Relaxed surfaces of Sc2S4Zr17Si25Cu6Ga3 (Amm2)

Miller indices refer to the conventional cell with roughly a = 3.7 Å, b = 3.7 Å, c = 139.4 Å. A slab's termination, or an adsorbate's site, needn't be the most stable one. Unless it was free, the lattice is the bulk crystal's, which may come from another functional.

A (001) slab with OH added as an adsorbate (12 Cu, 6 Ga, 1 H, 1 O, 8 S, 4 Sc, 50 Si and 34 Zr atoms), relaxed in r2SCAN with the first 106 atoms held:
116
Lattice="3.685 3.7009 0 -3.685 3.7009 0 0 0 82.0977" pbc="T T F"
S 0 1.85 6.287
S 0 5.551 6.287
Zr -1.842 3.701 7.176
Zr 1.842 3.701 7.176
Si 0 0 9.339
Si -1.842 1.85 9.336
Si 1.842 1.85 9.336
Si 0 3.701 9.339
Zr 0 1.85 11.468
Zr 0 5.551 11.468
Si -1.842 3.701 12.371
Si 1.842 3.701 12.371
Cu 0 0 13.882
Cu -1.842 1.85 13.875
Cu 1.842 1.85 13.875
Cu 0 3.701 13.882
Si 0 1.85 15.387
Si 0 5.551 15.387
Zr -1.842 3.701 16.288
Zr 1.842 3.701 16.288
Si 0 0 18.412
Si -1.842 1.85 18.416
Si 1.842 1.85 18.416
Si 0 3.701 18.412
Zr 0 1.85 20.572
Zr 0 5.551 20.572
Si -1.842 3.701 21.387
Si 1.842 3.701 21.387
Si 0 0 22.921
Si 0 3.701 22.921
Zr -1.842 1.85 23.602
Zr 1.842 1.85 23.602
Zr 0 0 25.698
Zr 0 3.701 25.698
Si -1.842 1.85 26.411
Si 1.842 1.85 26.411
Si 0 1.85 28.024
Si 0 5.551 28.024
Zr -1.842 3.701 28.606
Zr 1.842 3.701 28.606
Ga 0 0 30.885
Ga -1.842 1.85 30.93
Ga 1.842 1.85 30.93
Ga 0 3.701 30.885
Zr 0 1.85 33.208
Zr 0 5.551 33.208
Si -1.842 3.701 33.81
Si 1.842 3.701 33.81
Si 0 0 35.414
Si 0 3.701 35.414
Zr -1.842 1.85 36.126
Zr 1.842 1.85 36.126
Zr 0 0 38.219
Zr 0 3.701 38.219
Si -1.842 1.85 38.916
Si 1.842 1.85 38.916
Si 0 1.85 40.467
Si 0 5.551 40.467
Zr -1.842 3.701 41.208
Zr 1.842 3.701 41.208
Ga 0 0 43.42
Si -1.842 1.85 43.429
Si 1.842 1.85 43.429
Ga 0 3.701 43.42
Zr 0 1.85 45.646
Zr 0 5.551 45.646
Si -1.842 3.701 46.33
Si 1.842 3.701 46.33
Si 0 0 47.895
Si 0 3.701 47.895
Zr -1.842 1.85 48.708
Zr 1.842 1.85 48.708
Si 0 1.85 50.858
Si -1.842 3.701 50.854
Si 1.842 3.701 50.854
Si 0 5.551 50.858
Zr 0 0 52.989
Zr 0 3.701 52.989
Si -1.842 1.85 53.85
Si 1.842 1.85 53.85
Cu 0 1.85 55.399
Cu -1.842 3.701 55.393
Cu 1.842 3.701 55.393
Cu 0 5.551 55.399
Si 0 0 56.786
Si 0 3.701 56.786
Zr -1.842 1.85 57.944
Zr 1.842 1.85 57.944
Si 0 0 59.094
Si 0 3.701 59.094
Cu 0 1.85 60.488
Cu -1.842 3.701 60.491
Cu 1.842 3.701 60.491
Cu 0 5.551 60.488
Si -1.842 1.85 62.032
Si 1.842 1.85 62.032
Zr 0 0 62.902
Zr 0 3.701 62.902
Si 0 1.85 65.039
Si -1.842 3.701 65.036
Si 1.842 3.701 65.036
Si 0 5.551 65.039
Zr -1.842 1.85 67.147
Zr 1.842 1.85 67.147
S 0 0 68.114
S 0 3.701 68.114
S -1.842 1.85 70.571
Sc 0 0 70.731
Sc 0 3.701 70.731
S 1.843 1.85 70.837
Sc -1.84 1.85 73.094
S -3.682 3.701 73.345
S 0.003 3.7 73.345
Sc -1.838 5.551 73.68
O 1.841 1.85 75.534
H 1.778 1.85 76.484

A (001) slab with OH added as an adsorbate (12 Cu, 6 Ga, 1 H, 1 O, 8 S, 4 Sc, 50 Si and 34 Zr atoms), relaxed in r2SCAN with the first 106 atoms held:
116
Lattice="3.685 3.7009 0 -3.685 3.7009 0 0 0 82.0977" pbc="T T F"
S 0 1.85 6.287
S 0 5.551 6.287
Zr -1.842 3.701 7.176
Zr 1.842 3.701 7.176
Si 0 0 9.339
Si -1.842 1.85 9.336
Si 1.842 1.85 9.336
Si 0 3.701 9.339
Zr 0 1.85 11.468
Zr 0 5.551 11.468
Si -1.842 3.701 12.371
Si 1.842 3.701 12.371
Cu 0 0 13.882
Cu -1.842 1.85 13.875
Cu 1.842 1.85 13.875
Cu 0 3.701 13.882
Si 0 1.85 15.387
Si 0 5.551 15.387
Zr -1.842 3.701 16.288
Zr 1.842 3.701 16.288
Si 0 0 18.412
Si -1.842 1.85 18.416
Si 1.842 1.85 18.416
Si 0 3.701 18.412
Zr 0 1.85 20.572
Zr 0 5.551 20.572
Si -1.842 3.701 21.387
Si 1.842 3.701 21.387
Si 0 0 22.921
Si 0 3.701 22.921
Zr -1.842 1.85 23.602
Zr 1.842 1.85 23.602
Zr 0 0 25.698
Zr 0 3.701 25.698
Si -1.842 1.85 26.411
Si 1.842 1.85 26.411
Si 0 1.85 28.024
Si 0 5.551 28.024
Zr -1.842 3.701 28.606
Zr 1.842 3.701 28.606
Ga 0 0 30.885
Ga -1.842 1.85 30.93
Ga 1.842 1.85 30.93
Ga 0 3.701 30.885
Zr 0 1.85 33.208
Zr 0 5.551 33.208
Si -1.842 3.701 33.81
Si 1.842 3.701 33.81
Si 0 0 35.414
Si 0 3.701 35.414
Zr -1.842 1.85 36.126
Zr 1.842 1.85 36.126
Zr 0 0 38.219
Zr 0 3.701 38.219
Si -1.842 1.85 38.916
Si 1.842 1.85 38.916
Si 0 1.85 40.467
Si 0 5.551 40.467
Zr -1.842 3.701 41.208
Zr 1.842 3.701 41.208
Ga 0 0 43.42
Si -1.842 1.85 43.429
Si 1.842 1.85 43.429
Ga 0 3.701 43.42
Zr 0 1.85 45.646
Zr 0 5.551 45.646
Si -1.842 3.701 46.33
Si 1.842 3.701 46.33
Si 0 0 47.895
Si 0 3.701 47.895
Zr -1.842 1.85 48.708
Zr 1.842 1.85 48.708
Si 0 1.85 50.858
Si -1.842 3.701 50.854
Si 1.842 3.701 50.854
Si 0 5.551 50.858
Zr 0 0 52.989
Zr 0 3.701 52.989
Si -1.842 1.85 53.85
Si 1.842 1.85 53.85
Cu 0 1.85 55.399
Cu -1.842 3.701 55.393
Cu 1.842 3.701 55.393
Cu 0 5.551 55.399
Si 0 0 56.786
Si 0 3.701 56.786
Zr -1.842 1.85 57.944
Zr 1.842 1.85 57.944
Si 0 0 59.094
Si 0 3.701 59.094
Cu 0 1.85 60.488
Cu -1.842 3.701 60.491
Cu 1.842 3.701 60.491
Cu 0 5.551 60.488
Si -1.842 1.85 62.032
Si 1.842 1.85 62.032
Zr 0 0 62.902
Zr 0 3.701 62.902
Si 0 1.85 65.039
Si -1.842 3.701 65.036
Si 1.842 3.701 65.036
Si 0 5.551 65.039
Zr -1.842 1.85 67.147
Zr 1.842 1.85 67.147
S 0 0 68.114
S 0 3.701 68.114
S -1.799 1.855 70.731
S 1.799 1.855 70.731
Sc 0 3.72 70.714
Sc 0 7.392 70.727
S 0 3.977 73.261
S 0 7.113 73.277
Sc -1.542 1.858 73.394
Sc 1.542 1.858 73.394
O 0 1.897 74.961
H 0 1.07 75.459

A (001) slab (12 Cu, 6 Ga, 8 S, 4 Sc, 50 Si and 34 Zr atoms), relaxed in r2SCAN with the first 106 atoms held:
114
Lattice="3.685 3.7009 0 -3.685 3.7009 0 0 0 82.0977" pbc="T T F"
S 0 1.85 6.287
S 0 5.551 6.287
Zr -1.842 3.701 7.176
Zr 1.842 3.701 7.176
Si 0 0 9.339
Si -1.842 1.85 9.336
Si 1.842 1.85 9.336
Si 0 3.701 9.339
Zr 0 1.85 11.468
Zr 0 5.551 11.468
Si -1.842 3.701 12.371
Si 1.842 3.701 12.371
Cu 0 0 13.882
Cu -1.842 1.85 13.875
Cu 1.842 1.85 13.875
Cu 0 3.701 13.882
Si 0 1.85 15.387
Si 0 5.551 15.387
Zr -1.842 3.701 16.288
Zr 1.842 3.701 16.288
Si 0 0 18.412
Si -1.842 1.85 18.416
Si 1.842 1.85 18.416
Si 0 3.701 18.412
Zr 0 1.85 20.572
Zr 0 5.551 20.572
Si -1.842 3.701 21.387
Si 1.842 3.701 21.387
Si 0 0 22.921
Si 0 3.701 22.921
Zr -1.842 1.85 23.602
Zr 1.842 1.85 23.602
Zr 0 0 25.698
Zr 0 3.701 25.698
Si -1.842 1.85 26.411
Si 1.842 1.85 26.411
Si 0 1.85 28.024
Si 0 5.551 28.024
Zr -1.842 3.701 28.606
Zr 1.842 3.701 28.606
Ga 0 0 30.885
Ga -1.842 1.85 30.93
Ga 1.842 1.85 30.93
Ga 0 3.701 30.885
Zr 0 1.85 33.208
Zr 0 5.551 33.208
Si -1.842 3.701 33.81
Si 1.842 3.701 33.81
Si 0 0 35.414
Si 0 3.701 35.414
Zr -1.842 1.85 36.126
Zr 1.842 1.85 36.126
Zr 0 0 38.219
Zr 0 3.701 38.219
Si -1.842 1.85 38.916
Si 1.842 1.85 38.916
Si 0 1.85 40.467
Si 0 5.551 40.467
Zr -1.842 3.701 41.208
Zr 1.842 3.701 41.208
Ga 0 0 43.42
Si -1.842 1.85 43.429
Si 1.842 1.85 43.429
Ga 0 3.701 43.42
Zr 0 1.85 45.646
Zr 0 5.551 45.646
Si -1.842 3.701 46.33
Si 1.842 3.701 46.33
Si 0 0 47.895
Si 0 3.701 47.895
Zr -1.842 1.85 48.708
Zr 1.842 1.85 48.708
Si 0 1.85 50.858
Si -1.842 3.701 50.854
Si 1.842 3.701 50.854
Si 0 5.551 50.858
Zr 0 0 52.989
Zr 0 3.701 52.989
Si -1.842 1.85 53.85
Si 1.842 1.85 53.85
Cu 0 1.85 55.399
Cu -1.842 3.701 55.393
Cu 1.842 3.701 55.393
Cu 0 5.551 55.399
Si 0 0 56.786
Si 0 3.701 56.786
Zr -1.842 1.85 57.944
Zr 1.842 1.85 57.944
Si 0 0 59.094
Si 0 3.701 59.094
Cu 0 1.85 60.488
Cu -1.842 3.701 60.491
Cu 1.842 3.701 60.491
Cu 0 5.551 60.488
Si -1.842 1.85 62.032
Si 1.842 1.85 62.032
Zr 0 0 62.902
Zr 0 3.701 62.902
Si 0 1.85 65.039
Si -1.842 3.701 65.036
Si 1.842 3.701 65.036
Si 0 5.551 65.039
Zr -1.842 1.85 67.147
Zr 1.842 1.85 67.147
S 0 0 68.114
S 0 3.701 68.114
S -1.842 1.85 70.547
S -1.842 5.551 70.545
Sc -3.684 3.701 70.757
Sc 0.001 3.701 70.757
Sc -1.84 1.85 73.062
Sc -1.84 5.551 73.061
S -3.683 3.701 73.421
S 0.002 3.701 73.421

A (001) slab with H2O added as an adsorbate (12 Cu, 6 Ga, 2 H, 1 O, 8 S, 4 Sc, 50 Si and 34 Zr atoms), relaxed in r2SCAN with the first 106 atoms held:
117
Lattice="3.685 3.7009 0 -3.685 3.7009 0 0 0 82.0977" pbc="T T F"
S 0 0 6.177
S 0 3.701 6.177
Sc -1.842 1.85 6.507
Sc 1.842 1.85 6.507
Sc 0 0 8.85
Sc 0 3.701 8.85
S -1.842 1.85 9.022
S 1.842 1.85 9.022
S 0 0 11.483
S 0 3.701 11.483
Zr -1.842 1.85 12.45
Zr 1.842 1.85 12.45
Si 0 1.85 14.559
Si -1.842 3.701 14.562
Si 1.842 3.701 14.562
Si 0 5.551 14.559
Zr 0 0 16.695
Zr 0 3.701 16.695
Si -1.842 1.85 17.565
Si 1.842 1.85 17.565
Cu 0 1.85 19.11
Cu -1.842 3.701 19.107
Cu 1.842 3.701 19.107
Cu 0 5.551 19.11
Si 0 0 20.504
Si 0 3.701 20.504
Zr -1.842 1.85 21.654
Zr 1.842 1.85 21.654
Si 0 0 22.812
Si 0 3.701 22.812
Cu 0 1.85 24.199
Cu -1.842 3.701 24.204
Cu 1.842 3.701 24.204
Cu 0 5.551 24.199
Si -1.842 1.85 25.748
Si 1.842 1.85 25.748
Zr 0 0 26.609
Zr 0 3.701 26.609
Si 0 1.85 28.739
Si -1.842 3.701 28.744
Si 1.842 3.701 28.744
Si 0 5.551 28.739
Zr -1.842 1.85 30.89
Zr 1.842 1.85 30.89
Si 0 0 31.703
Si 0 3.701 31.703
Si -1.842 3.701 33.267
Si 1.842 3.701 33.267
Zr 0 1.85 33.952
Zr 0 5.551 33.952
Ga 0 0 36.178
Si -1.842 1.85 36.169
Si 1.842 1.85 36.169
Ga 0 3.701 36.178
Zr -1.842 3.701 38.39
Zr 1.842 3.701 38.39
Si 0 1.85 39.13
Si 0 5.551 39.13
Si -1.842 1.85 40.682
Si 1.842 1.85 40.682
Zr 0 0 41.378
Zr 0 3.701 41.378
Zr -1.842 1.85 43.472
Zr 1.842 1.85 43.472
Si 0 0 44.184
Si 0 3.701 44.184
Si -1.842 3.701 45.788
Si 1.842 3.701 45.788
Zr 0 1.85 46.389
Zr 0 5.551 46.389
Ga 0 0 48.713
Ga -1.842 1.85 48.668
Ga 1.842 1.85 48.668
Ga 0 3.701 48.713
Zr -1.842 3.701 50.992
Zr 1.842 3.701 50.992
Si 0 1.85 51.574
Si 0 5.551 51.574
Si -1.842 1.85 53.187
Si 1.842 1.85 53.187
Zr 0 0 53.899
Zr 0 3.701 53.899
Zr -1.842 1.85 55.995
Zr 1.842 1.85 55.995
Si 0 0 56.676
Si 0 3.701 56.676
Si -1.842 3.701 58.211
Si 1.842 3.701 58.211
Zr 0 1.85 59.026
Zr 0 5.551 59.026
Si 0 0 61.186
Si -1.842 1.85 61.182
Si 1.842 1.85 61.182
Si 0 3.701 61.186
Zr -1.842 3.701 63.309
Zr 1.842 3.701 63.309
Si 0 1.85 64.211
Si 0 5.551 64.211
Cu 0 0 65.716
Cu -1.842 1.85 65.723
Cu 1.842 1.85 65.723
Cu 0 3.701 65.716
Si -1.842 3.701 67.227
Si 1.842 3.701 67.227
Zr 0 1.85 68.129
Zr 0 5.551 68.129
Si 0.001 0 70.257
Si 1.842 1.851 70.26
Si 0 3.701 70.261
Si 1.842 5.551 70.26
Zr 1.839 3.701 72.418
Zr -1.844 3.701 72.46
S -0.012 1.853 73.299
S -0.012 5.549 73.299
O -1.913 3.701 74.884
H -2.484 2.931 75.052
H -2.484 4.47 75.052

A (001) slab with H2O added as an adsorbate (12 Cu, 6 Ga, 2 H, 1 O, 8 S, 4 Sc, 50 Si and 34 Zr atoms), relaxed in r2SCAN with the first 106 atoms held:
117
Lattice="3.685 3.7009 0 -3.685 3.7009 0 0 0 82.0977" pbc="T T F"
S 0 1.85 6.287
S 0 5.551 6.287
Zr -1.842 3.701 7.176
Zr 1.842 3.701 7.176
Si 0 0 9.339
Si -1.842 1.85 9.336
Si 1.842 1.85 9.336
Si 0 3.701 9.339
Zr 0 1.85 11.468
Zr 0 5.551 11.468
Si -1.842 3.701 12.371
Si 1.842 3.701 12.371
Cu 0 0 13.882
Cu -1.842 1.85 13.875
Cu 1.842 1.85 13.875
Cu 0 3.701 13.882
Si 0 1.85 15.387
Si 0 5.551 15.387
Zr -1.842 3.701 16.288
Zr 1.842 3.701 16.288
Si 0 0 18.412
Si -1.842 1.85 18.416
Si 1.842 1.85 18.416
Si 0 3.701 18.412
Zr 0 1.85 20.572
Zr 0 5.551 20.572
Si -1.842 3.701 21.387
Si 1.842 3.701 21.387
Si 0 0 22.921
Si 0 3.701 22.921
Zr -1.842 1.85 23.602
Zr 1.842 1.85 23.602
Zr 0 0 25.698
Zr 0 3.701 25.698
Si -1.842 1.85 26.411
Si 1.842 1.85 26.411
Si 0 1.85 28.024
Si 0 5.551 28.024
Zr -1.842 3.701 28.606
Zr 1.842 3.701 28.606
Ga 0 0 30.885
Ga -1.842 1.85 30.93
Ga 1.842 1.85 30.93
Ga 0 3.701 30.885
Zr 0 1.85 33.208
Zr 0 5.551 33.208
Si -1.842 3.701 33.81
Si 1.842 3.701 33.81
Si 0 0 35.414
Si 0 3.701 35.414
Zr -1.842 1.85 36.126
Zr 1.842 1.85 36.126
Zr 0 0 38.219
Zr 0 3.701 38.219
Si -1.842 1.85 38.916
Si 1.842 1.85 38.916
Si 0 1.85 40.467
Si 0 5.551 40.467
Zr -1.842 3.701 41.208
Zr 1.842 3.701 41.208
Ga 0 0 43.42
Si -1.842 1.85 43.429
Si 1.842 1.85 43.429
Ga 0 3.701 43.42
Zr 0 1.85 45.646
Zr 0 5.551 45.646
Si -1.842 3.701 46.33
Si 1.842 3.701 46.33
Si 0 0 47.895
Si 0 3.701 47.895
Zr -1.842 1.85 48.708
Zr 1.842 1.85 48.708
Si 0 1.85 50.858
Si -1.842 3.701 50.854
Si 1.842 3.701 50.854
Si 0 5.551 50.858
Zr 0 0 52.989
Zr 0 3.701 52.989
Si -1.842 1.85 53.85
Si 1.842 1.85 53.85
Cu 0 1.85 55.399
Cu -1.842 3.701 55.393
Cu 1.842 3.701 55.393
Cu 0 5.551 55.399
Si 0 0 56.786
Si 0 3.701 56.786
Zr -1.842 1.85 57.944
Zr 1.842 1.85 57.944
Si 0 0 59.094
Si 0 3.701 59.094
Cu 0 1.85 60.488
Cu -1.842 3.701 60.491
Cu 1.842 3.701 60.491
Cu 0 5.551 60.488
Si -1.842 1.85 62.032
Si 1.842 1.85 62.032
Zr 0 0 62.902
Zr 0 3.701 62.902
Si 0 1.85 65.039
Si -1.842 3.701 65.036
Si 1.842 3.701 65.036
Si 0 5.551 65.039
Zr -1.842 1.85 67.147
Zr 1.842 1.85 67.147
S 0 0 68.114
S 0 3.701 68.114
S -1.843 1.85 70.535
S 1.839 1.85 70.589
Sc -0.002 3.704 70.753
Sc -0.002 7.398 70.753
Sc 1.825 5.55 73.046
Sc -1.821 5.551 73.146
S -0.008 3.695 73.421
S 3.678 3.704 73.422
O 1.616 1.858 75.522
H 1.035 1.087 75.589
H 1.019 2.617 75.59
